Relaxed structures: I4/mcm Ta2B(101) on P63/mmc Ru(0001)

2 cells of Ta2B(101) on 7 of Ru(0001), with [1-1-1] along [1-100]; the film is strained by +3.2% and −1.6% in the plane and −0.2% along its normal. The learned potential PET-MAD placed the film on the substrate, for up to three pairs of terminations. DFT then relaxed up to 6 Å on each side of the interface, with the rest of the substrate held and the rest of the film rigid, and the same atoms of each slab alone.

The strained slab of I4/mcm Ta2B(101) alone (14 B and 28 Ta atoms), relaxed in r2SCAN+rVV10:
42
Lattice="0 4.6751 0 -9.4471 -2.3375 0 0 0 25.6" pbc="T T F"
Ta -7.484 -1.758 7.058
Ta -2.76 1.748 7.058
B -3.379 -0.568 7.267
B -8.103 0.601 7.267
Ta -5.706 0.501 7.545
Ta -0.982 4.008 7.544
Ta -0.186 1.662 8.718
Ta -4.909 2.831 8.718
B -7.046 -0.744 9.262
B -2.323 2.764 9.261
Ta -3.031 0.474 9.408
Ta -7.755 1.642 9.407
Ta -5.513 0.535 10.641
Ta -0.789 4.041 10.641
B -1.518 1.756 10.767
B -6.242 2.925 10.766
Ta -8.398 -0.703 11.265
Ta -3.674 2.804 11.264
Ta -2.925 0.439 12.447
Ta -7.648 1.608 12.447
B -0.354 0.315 12.974
B -5.077 1.483 12.974
Ta -5.831 -0.81 13.059
Ta -1.108 2.697 13.059
Ta -8.286 -0.712 14.364
B -4.325 0.52 14.429
B -9.049 1.688 14.429
Ta -3.563 2.794 14.364
Ta -1.76 0.378 14.979
Ta -6.484 1.546 14.979
Ta -5.641 -0.82 16.15
Ta -0.918 2.686 16.15
B -7.798 0.206 16.645
B -3.074 3.713 16.645
Ta -8.599 -2.072 16.809
Ta -3.876 1.434 16.809
Ta -1.678 0.324 18.05
Ta -6.402 1.493 18.05
B -7.015 -0.749 18.09
B -2.291 2.758 18.09
Ta -4.503 -0.888 18.546
Ta -9.226 0.281 18.546
